Relaxed structures: amorphous SiO2/HfO2 with an oxide layer of 75% Gd and 25% Ta

Each slab has the added oxide between SiO2 below and HfO2 above. Learned potentials melted, quenched and relaxed it. DFT then relaxed only its middle, for up to 12 steps.

A slab (Gd6Hf24O110Si24Ta2), relaxed in r2SCAN:
166
Lattice="10.5 0 0 0 10.5 0 0 0 29" pbc="T T F"
O 0.204 5.249 5.036
O 2.096 7.242 5.169
O 9.776 2.42 5.29
O 7.091 1.838 5.436
O 10 7.893 5.391
O 7.37 8.236 5.374
O 4.869 7.239 5.505
O 8.949 10.359 5.5
Si 0.604 6.722 5.656
Si 8.625 1.405 5.922
Si 10.411 3.842 5.873
O 4.255 3.054 6.041
Si 3.409 7.758 6.014
Si 8.78 8.806 5.973
O 3.461 9.398 6.038
Si 6.324 7.329 6.227
Si 5.748 2.313 6.324
O 7.015 5.874 6.416
O 1.421 3.504 6.455
O 5.224 0.851 6.845
O 9.135 4.276 6.785
O 2.651 1.291 7.032
Si 2.862 2.906 6.962
Si 3.783 0.12 7.069
O 6.499 3.457 7.196
Si 7.624 4.631 7.24
O 0.657 6.54 7.274
O 3.221 7.095 7.492
O 8.755 1.414 7.566
O 8.639 8.682 7.621
O 6.136 8.044 7.69
Si 1.826 6.92 8.315
O 3.176 3.6 8.421
O 3.758 9.966 8.53
Si 7.291 8.768 8.58
O 7.843 4.937 8.803
O 7.026 10.352 8.828
Si 8.165 1.015 9.01
O 1.782 5.639 9.292
O 1.872 8.243 9.266
O 7.54 2.367 9.639
Si 2.809 4.498 9.715
Si 2.998 9.312 9.799
O 7.498 7.942 9.938
O 9.281 0.421 10.006
Si 7.674 3.927 10.063
O 4.064 5.235 10.44
O 4.245 8.804 10.73
O 2.144 10.328 10.72
O 2.174 3.481 10.814
O 6.304 4.133 10.928
O 8.902 4.177 11.073
Si 7.835 7.924 11.525
Si 9.21 0.092 11.611
Si 5.042 4.836 11.668
O 9.034 8.971 11.806
O 8.17 6.451 12.064
Si 4.962 9.193 12.141
Si 1.687 0.198 12.226
O 0.128 0.533 12.236
O 8.024 0.878 12.314
Si 2.701 3.103 12.281
O 6.465 8.475 12.27
O 4.302 3.509 12.416
Si 8.622 4.923 12.524
O 4.966 0.225 12.6
O 2.58 1.545 12.624
O 1.779 6.417 12.699
O 5.414 5.918 12.769
Gd 6.501 2.131 12.995
O 7.592 4.023 13.348
O 10.028 5.044 13.307
O 4.245 8.251 13.279
O 1.804 3.799 13.422
O 2.107 9.721 13.42
Si 1.094 5.291 13.548
Ta 5.65 7.245 14.273
Gd 2.376 7.654 14.432
Gd 3.598 0.562 14.685
O 7.514 7.128 14.75
O 0.05 8.165 14.821
O 6.164 1.318 14.989
O 1.08 1.351 15.135
O 1.417 5.536 15.128
O 5.706 9.004 15.196
O 4.401 6.48 15.374
Ta 9.088 7.578 15.79
Gd 1.345 3.343 15.891
O 3.377 2.318 16.025
O 2.869 9.389 15.995
Gd 0.719 10.087 16.1
O 8.431 9.423 16.232
Hf 6.548 10.417 16.201
O 9.276 5.792 16.293
O 4.995 0.312 17.53
O 10.254 8.05 17.497
Gd 3.82 5.774 17.716
O 10.214 3.682 17.808
O 4.963 3.825 17.825
O 5.02 7.722 17.798
O 10.105 0.517 17.931
O 2.336 3.895 17.861
O 2.365 7.543 17.91
O 2.321 0.478 17.98
O 7.561 0.542 18.001
Hf 3.683 2.273 18.02
O 7.824 7.402 18.015
O 7.676 3.82 18.059
Hf 3.603 9.186 18.085
Hf 8.819 5.484 18.205
Hf 8.89 9.281 18.389
Hf 8.941 2.197 18.486
O 10.392 5.788 19.358
Hf 1.088 7.486 19.422
Hf 6.225 7.469 19.419
Hf 6.145 0.448 19.541
Hf 1.046 0.495 19.534
Hf 1.098 3.992 19.46
Hf 6.169 3.952 19.451
O 5.18 5.756 19.5
O 5.067 2.107 19.604
O 10.373 9.215 19.747
O 5.043 9.285 19.684
O 10.35 2.217 19.867
O 2.382 2.26 19.866
O 2.315 5.71 19.907
O 7.625 5.658 19.92
O 2.39 9.223 19.881
O 7.581 9.232 19.932
O 7.604 2.172 19.993
O 1.208 0.467 21.582
O 6.456 0.465 21.583
O 1.207 3.965 21.58
O 6.456 3.966 21.585
O 1.206 7.471 21.581
O 6.457 7.465 21.581
O 3.736 0.47 21.776
O 8.986 0.463 21.782
O 3.735 3.969 21.778
O 8.983 3.962 21.778
O 3.735 7.471 21.774
O 8.985 7.467 21.78
Hf 2.621 2.219 22.065
Hf 7.87 2.212 22.068
Hf 2.621 5.72 22.062
Hf 7.871 5.714 22.067
Hf 2.618 9.22 22.063
Hf 7.87 9.215 22.068
Hf 5.204 0.467 23.168
Hf 10.458 0.464 23.17
Hf 5.207 3.967 23.17
Hf 10.458 3.964 23.165
Hf 5.205 7.468 23.165
Hf 10.457 7.467 23.168
O 1.252 2.218 23.538
O 6.501 2.215 23.542
O 1.253 5.719 23.535
O 6.503 5.719 23.541
O 1.249 9.22 23.537
O 6.495 9.215 23.535
O 4.059 2.219 23.594
O 9.311 2.216 23.595
O 4.061 5.72 23.589
O 9.313 5.714 23.59
O 4.054 9.219 23.593
O 9.306 9.216 23.601

A slab (Gd6Hf24O110Si24Ta2), relaxed in r2SCAN:
166
Lattice="10.5 0 0 0 10.5 0 0 0 29" pbc="T T F"
O 7.592 0.254 5.181
O 5.003 0.852 5.172
O 8.409 8.034 5.187
O 10.147 10.115 5.407
O 2.281 0.068 5.458
O 4.732 4.597 5.621
O 7.334 5.437 5.559
O 6.743 2.852 5.727
Si 8.635 9.6 5.709
Si 6.46 1.243 5.842
O 3.147 2.494 5.925
O 2.041 4.934 5.895
Si 3.574 0.929 5.97
O 9.927 5.965 5.992
Si 8.407 6.592 6.017
Si 6.264 4.363 6.177
Si 3.355 4.049 6.31
Si 0.918 10.482 6.356
Si 0.693 5.272 6.763
O 0.814 1.424 7.078
O 8.428 9.501 7.318
O 3.861 0.274 7.446
O 6.341 0.931 7.434
O 0.218 3.897 7.428
O 7.872 6.981 7.509
O 5.873 8.886 7.625
O 0.94 9.397 7.56
O 6.105 4.55 7.808
O 3.555 4.084 7.935
O 1.153 6.205 7.99
Si 7.405 8.448 8.014
Si 5.293 10.36 8.086
Si 0.314 2.493 8.169
O 9.287 2.164 8.562
Si 4.897 4.13 8.849
Si 0.317 9.488 9.078
O 10.448 7.996 9.449
O 9.4 10.242 9.366
O 1.288 2.449 9.461
Si 0.671 6.555 9.52
O 7.461 8.407 9.623
O 5.297 0.078 9.671
O 5.181 2.719 9.653
Si 8.944 1.207 9.813
O 10.034 5.454 9.915
O 4.884 5.255 10
O 1.345 10.34 10.033
Si 5.822 1.42 10.41
O 7.463 1.408 10.414
Si 1.135 1.339 10.655
O 7.488 4.936 10.705
O 1.783 6.753 10.657
O 9.999 1.46 11.063
Si 6.004 5.44 11.195
Si 8.982 5.47 11.154
Si 7.508 8.021 11.197
O 6.166 7.05 11.492
O 8.751 7.033 11.568
O 2.136 1.681 11.838
O 5.311 1.321 11.921
O 7.321 9.252 12.198
O 9.608 4.537 12.293
Si 2.211 6.953 12.272
O 5.448 4.58 12.415
O 3.498 7.912 12.393
Gd 3.355 3.628 12.481
O 2.499 5.453 12.742
Gd 8.614 0.706 13.226
O 0.988 7.567 13.197
Si 5.149 1.099 13.543
Gd 5.3 8.245 13.454
O 10.257 2.228 13.587
O 7.855 3.022 13.588
Si 9.389 3.603 13.624
O 10.386 9.912 13.659
Gd 1.582 0.979 13.941
O 4.043 10.479 13.931
O 4.726 2.539 14.048
O 6.516 0.488 14.168
O 2.165 3.229 14.295
O 5.973 6.381 14.44
Si 0.583 8.596 14.389
Gd 6.17 4.198 14.604
O 9.661 4.514 14.917
O 1.922 9.326 15.03
O 7.277 8.634 15.384
O 8.671 0.88 15.522
O 10.242 7.987 15.637
O 4.681 8.24 15.772
O 2.574 1.33 15.952
Hf 3.602 9.871 16.003
Ta 7.171 10.344 16.05
O 4.204 4.252 16.101
Ta 2.449 3.229 16.164
O 7.401 5.148 16.3
Hf 6.383 6.978 16.299
O 5.44 0.192 16.785
O 0.59 3.2 16.8
Hf 9.292 4.57 16.832
Gd 9.951 1.292 17.593
O 2.433 5.555 17.607
Hf 9.881 8.016 17.606
O 7.924 7.344 17.674
O 8.206 10.053 17.663
O 8.465 2.985 17.782
O 10.266 6.03 17.778
O 0.342 9.772 17.75
O 3.09 9.904 17.923
O 3.127 2.929 17.998
Hf 4.265 4.752 18.121
O 5.564 6.354 18.123
O 5.672 3.591 18.821
Hf 1.451 5.913 19.248
O 0.788 7.87 19.23
O 0.862 1.171 19.333
Hf 4.603 10.15 19.282
O 6.168 0.943 19.435
O 6.062 8.725 19.423
Hf 1.642 9.72 19.385
Hf 7.33 2.975 19.466
O 0.59 4.19 19.538
Hf 7.117 6.79 19.456
Hf 1.965 2.771 19.583
Hf 7.628 10.066 19.595
O 7.98 4.927 19.828
O 3.361 1.095 20.041
O 8.659 1.288 19.95
O 3.209 4.789 19.951
O 8.572 8.236 19.966
O 3.35 8.657 20.027
O 2.048 3.029 21.602
O 7.297 3.032 21.613
O 2.045 6.533 21.607
O 7.293 6.534 21.619
O 2.044 10.024 21.602
O 7.291 10.027 21.615
O 4.577 3.028 21.803
O 9.824 3.03 21.808
O 4.575 6.528 21.8
O 9.821 6.53 21.807
O 4.573 10.025 21.808
O 9.82 10.025 21.811
Hf 3.463 1.276 22.085
Hf 8.712 1.277 22.097
Hf 3.461 4.777 22.085
Hf 8.709 4.778 22.1
Hf 3.458 8.276 22.088
Hf 8.705 8.278 22.102
Hf 0.801 3.026 23.191
Hf 6.046 3.026 23.197
Hf 0.796 6.526 23.193
Hf 6.041 6.527 23.2
Hf 0.8 10.024 23.192
Hf 6.045 10.025 23.2
O 2.095 1.274 23.556
O 4.899 1.278 23.619
O 7.341 1.279 23.568
O 10.155 1.278 23.62
O 2.095 4.773 23.559
O 4.898 4.78 23.617
O 7.341 4.774 23.574
O 10.154 4.78 23.622
O 2.095 8.279 23.566
O 4.898 8.274 23.619
O 7.341 8.282 23.58
O 10.152 8.274 23.624

A slab (Gd6Hf24O110Si24Ta2), relaxed in r2SCAN:
166
Lattice="10.5 0 0 0 10.5 0 0 0 30" pbc="T T F"
O 1.678 7.81 5.45
O 2.26 10.498 5.683
O 1.025 2.388 5.893
O 1.518 5.007 5.948
O 9.948 6.637 5.916
O 4.038 8.484 6.102
O 7.526 5.428 6.221
Si 1.042 6.544 6.232
Si 2.509 8.99 6.208
O 3.497 2.172 6.548
Si 2.102 1.363 6.558
O 5.747 3.474 6.623
O 9.637 4.157 6.641
O 5.216 6.1 6.583
O 5.687 0.768 6.708
Si 0.705 3.779 6.668
Si 9.001 5.64 6.77
Si 6.244 4.941 7.069
Si 4.938 7.596 7.111
Si 4.978 2.168 7.163
O 6.199 8.6 7.383
O 1.365 6.654 7.831
O 2.074 9.091 7.761
Si 6.011 10.142 7.849
O 1.629 1.094 8.107
O 0.963 3.523 8.27
O 8.922 6.267 8.262
O 7.383 0.137 8.517
O 4.189 7.248 8.479
O 9.574 1.588 8.566
O 6.573 4.87 8.676
O 4.911 2.234 8.806
Si 1.471 7.997 8.756
Si 0.591 2.062 8.91
O 4.709 10.22 8.875
O 10.448 8.305 9.183
Si 8.236 1.189 9.385
O 7.527 2.621 9.615
Si 9.428 7.051 9.62
Si 4.67 1.008 9.874
Si 6.857 4.033 10.038
Si 3.722 6.95 9.955
O 2.332 7.772 10.101
O 3.47 5.373 10.21
O 0.946 1.971 10.508
O 10.152 5.937 10.571
O 8.255 7.7 10.575
O 3.306 0.993 10.706
O 8.49 0.55 10.859
O 5.492 3.799 10.878
O 4.9 7.445 10.92
O 5.851 1.011 10.98
O 7.848 4.85 10.996
Si 4.12 4.472 11.396
Si 2.288 1.937 11.526
Si 9.324 5.042 11.691
Si 7.085 0.43 11.82
O 3.025 3.349 11.777
O 9.906 3.601 12.018
O 6.808 9.381 11.993
Si 7.743 8.055 12.092
Gd 9.902 1.586 12.529
Si 5.07 6.999 12.471
O 4.493 5.469 12.626
O 6.669 7.015 12.764
O 1.675 1.338 12.894
O 7.605 1.238 13.089
O 9.234 5.901 13.058
O 8.948 8.453 13.11
O 4.146 7.989 13.316
O 1.188 7.507 13.865
Ta 9.947 7.251 14.311
O 9.928 1.508 14.687
Hf 2.956 7.891 14.853
O 5.764 2.724 15.028
O 2.931 3.154 15.197
Gd 1.515 1.333 15.322
Gd 7.69 1.687 15.274
O 10.114 5.698 15.634
O 3.306 6.16 15.627
Si 4.358 2.597 15.744
O 9.729 8.441 15.78
O 4.617 8.4 15.895
O 1.944 9.326 16.025
O 3.997 1.001 16.07
O 6.808 10.277 16.072
O 7.714 6.578 16.381
O 8.283 3.855 16.455
Si 8.829 5.433 16.579
Gd 5.352 6.483 16.839
Gd 2.257 4.745 16.913
Hf 5.009 9.981 16.965
O 1.007 2.719 17.057
O 4.469 3.416 17.216
Gd 8.221 9.034 17.192
O 8.553 1.342 17.548
O 6.136 8.371 17.948
Hf 1.477 8.82 17.931
O 1.143 6.776 17.976
Ta 8.703 3.017 18.221
O 9.347 5.232 18.172
O 3.742 5.98 18.337
O 3.416 9.254 18.337
O 0.495 0.189 18.386
O 5.831 0.849 18.452
O 6.511 5.96 18.759
O 3.142 1.229 18.909
Hf 1.292 2.149 18.926
Hf 4.672 2.473 18.986
O 10.014 8.388 19.012
O 2.467 3.787 19.203
O 7.118 3.169 19.282
O 10.068 3.025 19.478
Hf 10.336 6.496 19.49
O 7.841 9.246 19.698
Hf 6.468 7.758 19.829
Hf 3.291 5.392 20.124
Hf 6.724 0.318 20.241
O 1.623 9.095 20.183
Hf 3.35 10.143 20.21
Hf 10.281 10.144 20.249
O 4.85 3.977 20.302
Hf 6.652 4.857 20.329
O 5.217 9.246 20.4
O 1.46 6.227 20.646
O 8.236 6.46 20.63
O 8.573 0.988 20.709
O 1.276 1.072 20.734
O 4.931 1.276 20.773
O 5.093 6.45 20.788
O 3.208 5.16 22.366
O 6.711 5.161 22.367
O 10.211 5.162 22.369
O 3.21 10.411 22.355
O 6.707 10.413 22.356
O 10.21 10.416 22.354
O 3.209 2.437 22.55
O 10.21 7.687 22.549
O 6.71 2.437 22.553
O 10.209 2.442 22.551
O 3.21 7.684 22.561
O 6.711 7.685 22.559
Hf 1.459 1.322 22.837
Hf 4.958 1.321 22.835
Hf 8.46 1.324 22.836
Hf 1.459 6.57 22.85
Hf 4.96 6.571 22.851
Hf 8.46 6.57 22.851
Hf 3.21 3.903 23.945
Hf 6.71 3.903 23.948
Hf 10.21 3.903 23.949
Hf 3.21 9.159 23.942
Hf 6.711 9.159 23.942
Hf 10.21 9.158 23.936
O 1.461 5.196 24.322
O 4.958 5.196 24.32
O 8.459 5.196 24.324
O 1.458 10.449 24.308
O 4.958 10.45 24.309
O 8.456 10.449 24.305
O 1.459 2.753 24.368
O 4.958 2.754 24.366
O 8.46 2.754 24.37
O 1.455 8.009 24.372
O 4.96 8.009 24.374
O 8.463 8.01 24.371

A slab (Gd6Hf24O110Si24Ta2), relaxed in r2SCAN:
166
Lattice="10.5 0 0 0 10.5 0 0 0 29" pbc="T T F"
O 5.72 2.302 5.145
O 0.426 2.668 5.08
O 3.056 2.138 5.202
O 8.345 2.953 5.232
O 6.562 4.777 5.71
Si 6.883 3.196 5.84
Si 9.728 3.36 5.94
Si 4.426 1.811 5.993
Si 1.737 2.535 6.035
O 4.343 6.039 6.035
O 10.031 4.957 6.065
O 3.531 8.483 6.113
O 1.696 6.511 6.213
O 4.562 0.267 6.369
Si 3.181 6.99 6.615
O 1.871 3.975 6.804
Si 5.746 5.693 6.759
Si 0.891 5.282 6.905
O 1.403 1.349 7.112
O 6.633 6.939 7.247
Si 4.098 9.515 7.236
O 4.299 2.592 7.416
O 6.863 2.815 7.435
O 9.836 2.84 7.494
O 9.449 0.381 7.969
Si 0.095 1.511 8.067
O 5.412 4.876 8.12
O 5.341 8.984 8.125
Si 5.512 3.273 8.235
O 3.284 7.019 8.249
O 7.892 8.933 8.297
O 0.522 5.616 8.444
O 2.936 9.624 8.387
Si 6.588 8.017 8.451
Si 2.513 8.202 9.111
Si 8.641 10.095 9.136
O 0.887 7.997 9.161
O 0.582 1.898 9.578
Si 0.134 6.611 9.644
O 5.557 2.804 9.74
O 7.563 0.62 9.824
O 9.03 6.59 9.885
O 6.543 7.299 9.896
O 9.593 9.642 10.414
O 3.055 7.983 10.596
O 7.126 4.817 10.7
Si 7.628 6.384 10.705
Si 6.132 3.595 11.03
O 0.789 6.144 11.033
Si 0.77 2.271 11.142
Si 7.142 0.842 11.368
O 2.348 2.663 11.556
O 5.902 10.367 11.723
O 6.893 2.387 11.803
O 10.236 3.349 11.754
O 4.789 4.072 11.771
O 0.469 0.893 11.954
Si 9.865 10.187 11.951
Si 2.987 8.434 12.136
O 7.724 6.859 12.229
O 8.387 0.373 12.308
Si 3.331 3.723 12.349
O 2.57 9.934 12.31
O 2.613 5.111 12.553
Si 1.304 6.052 12.554
O 4.513 8.187 12.689
O 1.914 7.513 13.006
Si 5.444 9.494 13.016
O 10.137 9.313 13.246
O 0.218 5.54 13.599
Hf 9.754 3.699 13.665
O 3.658 3.012 13.793
O 6.7 8.827 13.841
Gd 2.527 0.886 13.867
O 4.622 10.388 14.073
O 8.039 4.883 14.193
Ta 7.604 6.775 14.198
O 0.897 2.754 14.361
O 8.649 2.166 14.458
Gd 8.287 10.384 14.689
O 8.996 7.554 15.047
Gd 0.679 8.404 15.298
Si 3.905 3.398 15.403
O 6.223 6.749 15.458
O 2.313 10.126 15.635
O 5.422 3.546 15.747
O 2.84 4.606 15.817
Gd 4.976 8.69 15.778
Gd 7.564 3.348 15.931
O 3.009 7.405 15.927
O 9.921 10.067 15.974
O 3.126 2.119 16.083
O 6.489 10.447 16.146
Hf 1.131 3.408 16.225
O 9.838 4.249 16.171
O 0.82 6.726 17.01
Ta 2.779 6.226 17.319
Hf 2.6 0.519 17.43
O 0.902 1.905 17.508
O 7.944 1.79 17.687
O 4.829 7.39 17.741
O 4.394 10.047 17.8
O 7.775 4.44 17.893
O 8.039 6.837 17.936
Gd 9.74 0.381 18.036
O 1.256 4.532 17.994
Hf 9.737 5.628 17.96
O 1.212 9.684 17.988
Hf 6.391 0.398 18.073
O 4.324 4.908 18.057
O 7.9 9.589 18.209
Hf 6.213 5.936 18.331
O 2.928 2.034 18.984
O 2.649 7.188 19.011
O 5.976 2.126 19.154
Hf 7.987 3.079 19.388
O 10.034 7.14 19.352
Hf 4.515 8.569 19.441
Hf 1.084 3.101 19.452
Hf 4.379 3.403 19.479
Hf 8.202 8.167 19.5
Hf 1.093 8.441 19.526
O 9.769 2.064 19.611
O 9.697 4.522 19.716
O 6.284 7.281 19.777
O 6.219 4.552 19.929
O 6.023 9.856 19.896
O 2.807 9.594 20.009
O 9.813 9.584 19.962
O 2.667 4.328 20.085
O 0.985 3.287 21.582
O 4.487 3.287 21.579
O 7.995 3.285 21.582
O 0.984 8.539 21.571
O 4.486 8.539 21.572
O 7.99 8.534 21.574
O 0.984 0.566 21.766
O 4.489 0.565 21.768
O 7.988 0.562 21.763
O 0.983 5.813 21.774
O 4.484 5.812 21.775
O 7.987 5.811 21.774
Hf 2.732 4.698 22.065
Hf 6.235 4.7 22.066
Hf 9.735 4.694 22.069
Hf 6.237 9.948 22.056
Hf 9.736 9.945 22.052
Hf 2.734 9.951 22.052
Hf 0.984 2.03 23.162
Hf 4.487 2.034 23.161
Hf 7.988 2.027 23.161
Hf 0.983 7.286 23.158
Hf 4.483 7.287 23.158
Hf 7.986 7.284 23.161
O 2.737 3.325 23.536
O 6.235 3.326 23.536
O 9.736 3.322 23.544
O 2.732 8.579 23.524
O 6.231 8.58 23.53
O 9.735 8.577 23.53
O 2.735 0.884 23.581
O 6.24 0.883 23.584
O 9.734 0.879 23.582
O 2.732 6.137 23.589
O 6.235 6.139 23.588
O 9.733 6.135 23.591

A slab (Gd6Hf24O110Si24Ta2), relaxed in r2SCAN:
166
Lattice="10.5 0 0 0 10.5 0 0 0 30" pbc="T T F"
O 8.34 2.939 5.481
O 9.342 5.638 5.72
O 2.795 9.296 5.911
O 0.24 7.899 6.045
O 4.373 0.968 6.069
O 0.444 3.66 6.079
Si 9.357 4.074 6.167
O 2.63 5.498 6.185
O 7.881 7.636 6.441
O 5.598 9.187 6.491
O 5.832 3.13 6.609
Si 9.432 7.019 6.588
Si 4.148 9.952 6.616
O 2.979 3.093 6.686
Si 1.805 4.212 6.811
O 5.072 6.774 6.779
Si 1.552 8.604 6.784
Si 4.413 2.364 6.917
Si 7.42 2.819 6.889
Si 6.339 7.835 7.055
Si 3.541 6.37 7.234
O 8.438 3.956 7.565
O 2.469 7.542 7.648
O 0.802 9.751 7.647
O 7.462 1.465 7.822
O 9.897 6.681 8.128
O 3.784 10.035 8.209
O 1.189 4.68 8.268
O 4.423 2.023 8.506
O 3.766 5.393 8.508
O 6.7 7.83 8.633
Si 0.62 0.262 8.887
O 9.77 1.144 8.873
O 1.883 1.278 8.887
Si 3.447 0.871 9.07
Si 0.252 5.694 9.129
Si 8.202 1.289 9.277
O 7.886 2.763 9.927
O 9.914 4.518 9.963
O 5.782 5.78 10.035
Si 4.162 5.686 10.068
Si 6.637 7.156 10.113
O 0.636 9.877 10.228
O 0.904 6.554 10.321
O 7.904 0.262 10.491
O 3.832 0.574 10.59
O 8.056 6.672 10.737
Si 9.016 3.498 10.792
O 3.68 7.089 10.782
O 3.586 4.515 10.969
O 5.958 8.185 11.166
O 9.615 2.121 11.601
Si 0.737 9.819 11.836
Si 8.639 0.734 11.879
Si 0.81 6.806 11.933
Si 4.507 7.963 11.905
O 3.039 2.347 12.14
O 8.52 4.318 12.098
Si 3.405 0.71 12.185
Si 8.382 5.972 12.178
Si 3.922 3.665 12.305
O 1.115 8.337 12.265
O 3.805 9.354 12.323
O 9.705 10.129 12.377
O 1.782 0.344 12.465
O 5.5 3.454 12.492
O 9.848 6.496 12.546
O 1.833 5.939 12.784
O 7.709 1.127 13.123
O 7.328 6.187 13.334
O 4.698 7.301 13.402
O 4.466 0.842 13.514
O 3.476 4.335 13.759
Gd 9.864 2.699 13.939
Si 2.082 5.091 14.144
Gd 5.921 2.457 14.267
O 0.854 4.088 14.414
O 6.612 8.836 14.481
Gd 4.294 9.358 14.531
Hf 6.307 6.928 14.831
O 10.207 0.782 14.954
Gd 7.961 10.389 15.03
O 8.071 3.047 15.135
O 2.188 9.562 15.203
O 2.299 6.051 15.447
O 9.385 9.031 15.866
O 5.772 4.985 15.985
Ta 0.621 9.96 16.04
O 4.469 2.581 16.13
O 7.799 6.649 16.181
O 6.283 0.603 16.317
O 4.959 7.795 16.264
Gd 8 4.502 16.745
Ta 4.742 4.011 17.239
O 0.801 8.236 17.231
O -0.001 5.494 17.302
Hf 1.782 6.519 17.267
O 0.932 0.756 17.368
Gd 9.088 7.742 17.617
Hf 5.506 1.206 17.988
O 6.388 3.276 18.008
O 3.387 5.188 17.979
Hf 5.11 8.108 18.133
O 3.103 7.713 18.505
O 4.416 10.028 18.54
O 3.994 2.489 18.599
O 9.136 2.898 18.567
O 6.98 8.721 18.669
O 9.418 9.966 18.707
O 8.433 5.732 18.765
Hf 10.462 1.234 19
Hf 10.357 4.673 19.161
O 1.082 3.061 19.422
O 5.465 6.482 19.354
O 6.805 1.02 19.53
O 1.363 5.968 19.508
O 1.584 0.57 19.998
Hf 3.316 6.186 19.998
Hf 3.079 9.777 20.117
Hf 8.027 9.768 20.071
Hf 2.85 2.555 20.204
Hf 7.76 2.793 20.168
Hf 7.266 6.116 20.297
O 6.61 4.305 20.556
O 8.631 7.89 20.621
O 9.127 1.069 20.685
O 3.681 4.333 20.699
O 3.998 0.899 20.757
O 9.213 4.346 20.764
O 3.864 8.02 20.788
O 2.64 2.67 22.336
O 7.892 2.67 22.326
O 2.642 6.169 22.337
O 7.893 6.17 22.326
O 2.64 9.672 22.337
O 7.891 9.671 22.327
O 5.166 2.666 22.531
O 10.419 2.667 22.526
O 5.167 6.165 22.529
O 10.42 6.167 22.524
O 5.166 9.666 22.531
O 10.418 9.665 22.528
Hf 4.053 0.916 22.823
Hf 9.306 0.916 22.811
Hf 4.053 4.415 22.823
Hf 9.305 4.417 22.811
Hf 4.055 7.915 22.822
Hf 9.306 7.916 22.811
Hf 1.388 2.665 23.919
Hf 6.643 2.665 23.913
Hf 1.388 6.165 23.918
Hf 6.642 6.165 23.912
Hf 1.389 9.665 23.919
Hf 6.643 9.665 23.913
O 0.242 0.916 24.339
O 2.683 0.919 24.295
O 5.496 0.915 24.344
O 7.936 0.918 24.283
O 0.241 4.417 24.34
O 2.683 4.416 24.294
O 5.495 4.416 24.344
O 7.935 4.418 24.281
O 0.241 7.915 24.341
O 2.683 7.918 24.293
O 5.495 7.915 24.344
O 7.935 7.917 24.281
